Relaxed surfaces of Zr2Se3 (C2/m)

Miller indices refer to the conventional cell with roughly a = 6.5 Å, b = 11.3 Å, c = 6.7 Å, beta = 109.2°. A slab's termination, or an adsorbate's site, needn't be the most stable one. Unless it was free, the lattice is the bulk crystal's, which may come from another functional.

A (021) slab (36 Se and 24 Zr atoms), relaxed in r2SCAN+rVV10 with the first 22 atoms held:
60
Lattice="8.4787 0 0 1.6683 12.9072 0 0 0 27.5451" pbc="T T F"
Zr 4.154 2.744 11.682
Zr 4.988 9.197 11.682
Se 6.786 3.464 12.002
Se 7.62 9.918 12.002
Se 3.248 5.001 12.752
Se 4.083 11.455 12.752
Zr 5.851 5.805 13.114
Zr 6.685 12.259 13.114
Se 7.551 0.084 13.326
Se 8.386 6.538 13.326
Zr 1.575 0.889 13.773
Zr 2.409 7.342 13.773
Se 4.077 1.693 14.219
Se 4.911 8.147 14.219
Zr 6.611 2.426 14.431
Zr 7.446 8.88 14.431
Se 0.735 3.23 14.793
Se 1.569 9.684 14.793
Se 5.677 4.767 15.543
Se 6.511 11.221 15.543
Zr 8.308 5.488 15.863
Zr 9.142 11.941 15.863
Se 8.974 10.644 7.439
Se 2.386 0.763 7.772
Se 3.01 7.44 7.833
Zr 8.41 0.064 8.056
Se 7.476 2.454 8.217
Zr 1.539 3.013 9.109
Se 4.088 3.782 9.054
Zr 2.581 9.666 9.079
Se 5.104 10.266 9.076
Zr 6.553 4.501 9.746
Se 9.04 5.429 9.723
Zr 7.505 11.108 9.746
Zr 3.105 6.102 10.03
Zr 4.245 12.576 10.305
Se 1.614 11.912 10.396
Se 5.125 0.541 10.582
Se 5.745 6.898 10.555
Se 1.524 2.027 11.419
Se 2.346 8.437 11.351
Se 3.294 12.658 16.126
Se 2.472 6.248 16.195
Se 6.503 1.237 16.963
Se 7.552 7.787 16.99
Se 3.204 2.773 17.149
Zr 0.573 2.109 17.24
Zr 1.712 8.583 17.515
Zr 5.792 3.577 17.799
Se 4.257 9.256 17.822
Zr 6.744 10.184 17.799
Zr 3.279 11.672 18.436
Se 8.193 4.419 18.469
Zr 2.236 5.019 18.466
Se 9.209 10.903 18.491
Se 5.821 12.231 19.328
Zr 3.218 1.714 19.489
Se 1.808 7.245 19.712
Se 0.764 1.014 19.773
Se 4.322 4.041 20.106
